Relaxed surfaces of Al2LiNa5F12 (R3)

Miller indices refer to the conventional cell with roughly a = 5.4 Å, c = 26.7 Å. A slab's termination, or an adsorbate's site, needn't be the most stable one. Unless it was free, the lattice is the bulk crystal's, which may come from another functional.

A (0001) slab (4 Al, 24 F, 2 Li and 10 Na atoms), relaxed in r2SCAN with the first 20 atoms held:
40
Lattice="5.3779 0 0 -2.689 4.6574 0 0 0 31.7163" pbc="T T F"
Na 2.689 1.552 11.738
F 3.946 0.274 12.988
F 0.953 1.103 12.988
F 3.168 3.281 12.988
Na 0 3.105 13.358
Al 0 0 14.058
F -0.426 1.439 15.069
F 1.656 3.569 15.069
F -1.229 4.307 15.069
Na 2.689 1.552 15.35
Li 0 3.105 16.366
F 3.123 0.143 17.292
F 1.252 1.881 17.292
F 3.692 2.633 17.292
Na 0 0 17.42
Al 2.689 1.552 18.37
F 1.706 0.425 19.364
F 4.156 1.265 19.364
F 2.204 2.967 19.364
Na 0 3.105 19.885
Li 0 0 7.837
F 0.517 1.699 8.2
F -1.476 3.36 8.2
F 0.959 4.256 8.2
Na 2.689 1.552 8.745
Al 0 3.105 9.25
F -0.945 1.931 10.257
F 1.49 2.873 10.257
F -0.544 4.511 10.257
Na 0 0 11.152
Na 0 0 20.829
F 0.623 1.797 21.874
F -1.444 3.219 21.874
F 0.821 4.298 21.874
Na 2.689 1.552 22.706
Al 0 3.105 22.985
F -0.88 1.908 23.978
F 1.476 2.942 23.978
F -0.597 4.465 23.978
Na 0 0 24.424

A (0001) slab (8 Al, 48 F, 4 Li and 20 Na atoms), relaxed in r2SCAN with the first 42 atoms held:
80
Lattice="5.3779 0 0 0 9.3148 0 0 0 32.7322" pbc="T T F"
Na 2.689 1.552 11.738
Na 0 6.21 11.738
F 3.946 0.274 12.988
F 0.953 1.103 12.988
F 3.168 3.281 12.988
F 1.257 4.931 12.988
F 3.642 5.76 12.988
F 0.479 7.938 12.988
Na 0 3.105 13.358
Na 2.689 7.762 13.358
Al 0 0 14.058
Al 2.689 4.657 14.058
F 4.952 1.439 15.069
F 1.656 3.569 15.069
F 4.148 4.307 15.069
F 2.263 6.097 15.069
F 4.345 8.226 15.069
F 1.46 8.964 15.069
Na 2.689 1.552 15.35
Na 0 6.21 15.35
Li 0 3.105 16.366
Li 2.689 7.762 16.366
F 3.123 0.143 17.292
F 1.252 1.881 17.292
F 3.692 2.633 17.292
F 0.434 4.801 17.292
F 3.941 6.539 17.292
F 1.003 7.29 17.292
Na 0 0 17.42
Na 2.689 4.657 17.42
Al 2.689 1.552 18.37
Al 0 6.21 18.37
F 1.706 0.425 19.364
F 4.156 1.265 19.364
F 2.204 2.967 19.364
F 4.395 5.083 19.364
F 1.467 5.922 19.364
F 4.893 7.624 19.364
Na 0 3.105 19.885
Na 2.689 7.762 19.885
Na 0 0 20.694
Na 2.689 4.657 20.694
Li 5.347 9.28 7.828
F 1.205 8.058 8.287
F 3.647 8.972 8.318
F 0.466 1.577 8.384
F 3.925 3.307 8.378
F 0.995 4.13 8.354
F 3.256 6.431 8.37
Na 0.053 6.096 8.586
Na 2.646 1.615 8.72
Al 2.694 7.793 9.341
Al 5.372 3.068 9.366
Na 2.698 4.66 9.728
F 1.689 6.666 10.343
F 1.461 2.775 10.403
F 4.889 4.507 10.378
F 4.135 7.59 10.442
F 2.161 9.201 10.367
F 4.421 1.942 10.455
Na 0.02 0.021 10.883
Na 2.679 1.535 21.287
F 3.98 3.218 21.946
F 3.154 6.407 22.023
F 1.236 8.109 22.035
F 3.618 8.952 21.999
F 0.589 1.666 22.079
F 0.998 4.178 22.068
Na 5.366 6.207 22.605
Al 0.012 3.06 23.106
Al 2.684 7.811 23.101
Na 0.041 9.24 23.724
Na 2.627 4.786 23.875
F 4.79 4.444 24.016
F 4.145 7.533 24.045
F 4.444 1.89 24.123
F 1.671 6.726 24.066
F 2.214 9.261 24.112
F 1.483 2.846 24.176
Li 2.721 1.594 24.528

A (10-17) slab (8 Al, 48 F, 4 Li and 20 Na atoms), relaxed in r2SCAN with the first 29 atoms held:
80
Lattice="5.3779 0 0 -2.689 14.0822 0 0 0 26.4954" pbc="T T F"
F 3.642 8.684 11.054
F 0.434 1.674 11.305
Na 2.689 1.866 11.297
F 1.257 9.324 11.581
Na 0 7.543 11.732
Na 2.689 13.434 11.907
F 4.156 5.721 11.954
F -0.426 13.343 12.196
Al 2.689 4.867 12.538
F 1.706 6.369 12.488
Na 0 10.969 12.457
F 3.168 10.598 12.631
F 3.692 3.347 12.683
Li 0 2.394 13.097
F 1.252 3.927 13.161
F 4.148 0.641 13.334
Na 2.689 8.226 13.344
F 1.656 1.211 13.804
F -0.485 8.002 13.833
Al 0 13.811 13.891
F 0.953 12.278 14.016
F 3.123 5.268 14.267
Na 0 5.461 14.259
F -1.432 12.918 14.543
Na 2.689 11.137 14.694
Na 2.689 2.946 14.869
F 1.467 9.315 14.916
F -0.426 2.855 15.158
Na 0 0.481 15.419
F 1.467 7.21 7.261
F 5.004 0.622 7.938
Na 2.754 0.413 8.105
F 0.777 4.93 8.061
F -0.679 8.136 8.06
Al 0.177 6.577 8.201
F 0.289 12.301 8.398
F 3.991 5.849 8.631
Na 2.684 4.044 8.676
Na 2.485 12.339 8.7
Na 0.036 10.089 8.78
F 1.535 2.086 9.003
Na 2.782 7.686 9.056
F 2.261 9.932 9.22
F 4.376 2.709 9.454
Al 0.039 1.273 9.555
F 0.797 6.842 9.807
F -1.622 13.836 9.794
F 3.963 0.298 10.187
Li -0.036 12.779 10.234
Na 0.011 4.536 10.44
F -1.229 11.145 10.401
F 2.23 4.336 10.873
Al 2.689 10.197 10.949
F 1.655 11.72 10.894
Al 0.018 8.451 15.492
F -0.954 9.967 15.496
F 3.156 0.072 15.619
F 1.068 6.979 15.634
Li 2.755 5.937 16.08
F -1.359 7.482 16.108
Na -0.072 11.916 16.118
F 1.409 4.272 16.246
F 4.29 4.776 16.66
F 2.005 11.522 16.716
Al -0.019 3.3 16.881
F 1.01 1.829 16.989
F 0.419 8.817 17.312
Na 2.639 8.581 17.372
F 3.9 2.445 17.501
Na 0.237 6.24 17.669
Na 2.732 0.579 17.822
F -1.259 12.686 17.874
F 2.41 6.417 18.032
Na 2.658 4.21 18.236
Al 2.588 11.894 18.299
F 0.421 3.945 18.502
Li -0.024 10.074 18.585
F -1.796 10.4 18.558
F 1.823 13.416 18.576
F 1.33 11.046 19.205

A (11-23) slab (10 Al, 60 F, 5 Li and 25 Na atoms), relaxed in r2SCAN with the first 35 atoms held:
100
Lattice="9.3148 0 0 -1.5525 9.351 0 0 0 27.717" pbc="T T F"
F 1.881 1.225 11.529
Na 6.21 6.395 11.775
F 4.544 8.156 11.858
Al 3.105 7.066 11.976
F 1.728 5.902 12.127
F 5.922 3.148 12.332
Na 0 8.303 12.348
F 0.425 3.079 12.561
F 4.208 5.766 12.581
Li 6.21 9.276 12.64
Na 4.657 0.934 12.943
F 8.036 5.679 12.872
F 2.967 2.936 13.037
Al 1.552 1.844 13.216
F 0.143 0.687 13.321
Na 7.762 3.295 13.651
F 2.755 7.614 13.664
F 2.633 0.523 13.867
Na 4.657 4.07 13.884
F 6.674 7.557 13.852
F 6.539 0.451 14.105
Na 1.552 5.621 14.35
F -0.113 7.383 14.434
Al 7.762 6.292 14.551
F 6.386 5.129 14.702
F 1.265 2.375 14.907
Na 4.657 7.53 14.923
F 5.083 2.306 15.136
F -0.449 4.993 15.156
Li 1.552 8.503 15.215
F 3.379 4.905 15.448
Na 0 0.161 15.518
F 7.624 2.163 15.613
Al 6.21 1.071 15.791
F 3.248 9.264 15.897
F 2.046 2.24 7.329
F -0.199 3.225 7.825
F 1.109 5.329 7.834
F 8.063 7.361 7.796
Li 7.976 1.824 8.091
Na 4.161 1.924 8.115
Al 1.545 3.671 8.127
F 3.282 4.117 8.219
Na 8.156 5.2 8.448
Na 4.603 5.758 8.727
F 8.365 0.204 8.782
F 6.326 2.294 8.766
F 2.686 9.192 8.758
Na 1.407 7.358 8.958
F 6.145 7.133 9.414
Al 7.722 8.069 9.372
F -0.076 9.015 9.436
F 1.376 3.495 9.844
Na 4.658 8.976 9.77
F 5.398 4.35 10.147
F -0.666 6.625 10.105
Li 3.097 0.436 10.242
F 3.286 6.517 10.244
F 7.784 3.583 10.384
F 4.526 1.968 10.531
Al 6.164 2.799 10.582
Na -0.07 1.654 10.661
F 7.01 1.287 11.082
Na 3.258 4.041 11.128
F 7.333 8.565 11.088
Na 0.027 4.857 11.33
F 2.034 8.389 11.361
F 7.383 6.862 16.199
Na 3.097 2.325 16.271
F 1.965 6.759 16.438
F 5.75 9.087 16.386
Na -0.059 3.316 16.484
F 2.12 0.147 16.623
Na 6.128 4.971 16.835
F 4.511 6.607 16.978
Al 3.062 5.497 17.147
F 1.688 4.363 17.379
F 5.854 1.509 17.501
F 0.401 1.608 17.732
F 4.228 4.258 17.774
Li 6.527 7.751 17.763
F 7.607 3.781 17.891
Na 3.426 8.519 18.015
F -1.115 8.491 18.283
Al 1.682 0.456 18.384
Na 0.455 6.737 18.363
F 2.846 1.864 18.455
F 2.814 6.176 18.791
F 6.941 5.968 18.865
F 1.388 8.689 18.92
Na 4.822 2.592 19.065
F 5.338 8.329 19.152
Na 8.187 0.77 19.308
Na 1.069 3.147 19.415
Al 7.55 4.393 19.5
Na 4.872 6.249 19.67
F -0.204 5.09 19.807
F 1.086 0.931 19.999
F 8.082 2.862 20.182
F 5.958 4.205 20.223

A (0001) slab (16 Al, 96 F, 8 Li and 40 Na atoms), relaxed in r2SCAN with the first 84 atoms held:
160
Lattice="10.7558 0 0 -5.3779 9.3148 0 0 0 32.7322" pbc="T T F"
Na 2.689 1.552 11.738
Na 8.067 1.552 11.738
Na 0 6.21 11.738
Na 5.378 6.21 11.738
F 3.946 0.274 12.988
F 9.324 0.274 12.988
F 0.953 1.103 12.988
F 6.331 1.103 12.988
F 3.168 3.281 12.988
F 8.546 3.281 12.988
F 1.257 4.931 12.988
F 6.635 4.931 12.988
F -1.736 5.76 12.988
F 3.642 5.76 12.988
F 0.479 7.938 12.988
F 5.857 7.938 12.988
Na 0 3.105 13.358
Na 5.378 3.105 13.358
Na -2.689 7.762 13.358
Na 2.689 7.762 13.358
Al 0 0 14.058
Al 5.378 0 14.058
Al -2.689 4.657 14.058
Al 2.689 4.657 14.058
F -0.426 1.439 15.069
F 4.952 1.439 15.069
F 1.656 3.569 15.069
F 7.034 3.569 15.069
F -1.229 4.307 15.069
F 4.148 4.307 15.069
F -3.115 6.097 15.069
F 2.263 6.097 15.069
F -1.033 8.226 15.069
F 4.345 8.226 15.069
F -3.918 8.964 15.069
F 1.46 8.964 15.069
Na 2.689 1.552 15.35
Na 8.067 1.552 15.35
Na 0 6.21 15.35
Na 5.378 6.21 15.35
Li 0 3.105 16.366
Li 5.378 3.105 16.366
Li -2.689 7.762 16.366
Li 2.689 7.762 16.366
F 3.123 0.143 17.292
F 8.501 0.143 17.292
F 1.252 1.881 17.292
F 6.63 1.881 17.292
F 3.692 2.633 17.292
F 9.07 2.633 17.292
F 0.434 4.801 17.292
F 5.812 4.801 17.292
F -1.437 6.539 17.292
F 3.941 6.539 17.292
F 1.003 7.29 17.292
F 6.381 7.29 17.292
Na 0 0 17.42
Na 5.378 0 17.42
Na -2.689 4.657 17.42
Na 2.689 4.657 17.42
Al 2.689 1.552 18.37
Al 8.067 1.552 18.37
Al 0 6.21 18.37
Al 5.378 6.21 18.37
F 1.706 0.425 19.364
F 7.084 0.425 19.364
F 4.156 1.265 19.364
F 9.534 1.265 19.364
F 2.204 2.967 19.364
F 7.582 2.967 19.364
F -0.983 5.083 19.364
F 4.395 5.083 19.364
F 1.467 5.922 19.364
F 6.845 5.922 19.364
F -0.485 7.624 19.364
F 4.893 7.624 19.364
Na 0 3.105 19.885
Na 5.378 3.105 19.885
Na -2.689 7.762 19.885
Na 2.689 7.762 19.885
Na 0 0 20.694
Na 5.378 0 20.694
Na -2.689 4.657 20.694
Na 2.689 4.657 20.694
Li 10.729 0.024 7.878
Li 2.723 4.669 7.878
Li -0.007 9.28 7.878
F 0.548 1.685 8.221
F 5.836 1.655 8.235
F 3.874 3.34 8.221
F 1.027 4.226 8.235
F 3.244 6.371 8.197
F 1.207 7.977 8.197
F -4.174 8.091 8.235
F -1.733 8.947 8.221
F 3.616 8.938 8.197
F -1.429 3.347 8.337
F 6.302 4.221 8.337
F -2.184 6.404 8.337
Na 2.689 1.552 8.746
Na 8.036 1.62 8.699
Na -0.043 6.149 8.699
Na 5.452 6.203 8.699
Al 2.689 7.762 9.246
Al 0.036 3.082 9.289
Al 5.34 3.085 9.289
Al -2.687 7.805 9.289
Na -2.689 4.657 9.802
F -0.886 1.889 10.324
F 4.378 1.918 10.296
F 1.528 2.832 10.296
F 6.801 2.767 10.315
F -0.418 4.506 10.315
F 4.768 4.48 10.324
F 1.756 6.586 10.263
F -3.693 6.699 10.315
F 4.174 7.543 10.263
F -1.193 7.603 10.324
F -3.217 9.222 10.296
F 2.136 9.158 10.263
Na 5.39 0.036 11.084
Na 2.651 4.65 11.084
Na -5.352 9.286 11.084
Na 2.689 1.552 21.459
F 0.594 1.766 21.868
F -1.384 3.304 21.881
F 3.922 3.26 21.868
F 6.242 4.204 21.881
F 3.176 6.373 21.943
F -2.169 6.464 21.881
F 1.243 8.035 21.943
F -1.826 8.946 21.868
F 3.648 8.879 21.943
F 5.883 1.68 21.982
F 0.982 4.255 21.982
F -4.176 8.038 21.982
Na 8.092 1.581 22.636
Na -0.037 6.217 22.636
Na 5.39 6.174 22.636
Al 0.03 3.093 23.016
Al 5.353 3.085 23.016
Al -2.693 7.794 23.016
Al 2.689 7.762 23.046
Na 2.629 4.785 23.883
Na 5.297 9.2 23.883
Na 0.14 9.303 23.883
F -0.856 1.901 23.963
F 4.371 1.897 24.014
F 1.55 2.837 24.014
F 6.812 2.88 24
F 4.763 4.448 23.963
F -0.522 4.459 24
F -3.601 6.633 24
F 1.658 6.685 24.008
F 4.138 7.408 24.008
F -1.219 7.623 23.963
F -3.232 9.238 24.014
F 2.271 9.194 24.008
Na -2.689 4.657 24.323
Li 2.689 1.552 24.504
